Relaxed crystal structures

In2AlN3 (Cmc21), relaxed in r2SCAN:
{"group": "Cmc2_1", "cell": {"a": 3.366, "b": 17.689, "c": 5.501}, "sites": [["Al", "4a", 0, 0.1114, 0], ["In", "4a", 0, 0.4461, -0.0001], ["In", "4a", 0, 0.7772, -0.0043], ["N", "4a", 0, 0.1107, 0.3432], ["N", "4a", 0, 0.4348, 0.397], ["N", "4a", 0, 0.7888, 0.3855]]}

Ca3Ga2N4 (I41/acd), relaxed in r2SCAN:
{"group": "I4_1/acd", "origin": 2, "cell": {"a": 11.242, "c": 15.705}, "sites": [["Ca", "32g", 0.3365, 0.128, 0.2634], ["Ca", "16f", 0.3873, 0.6373, 0.125], ["Ga", "32g", 0.083, 0.1253, 0.3132], ["N", "16d", 0, 0.25, 0.2357], ["N", "16e", 0.1697, 0, 0.25], ["N", "32g", 0.212, 0.2193, 0.3671]]}
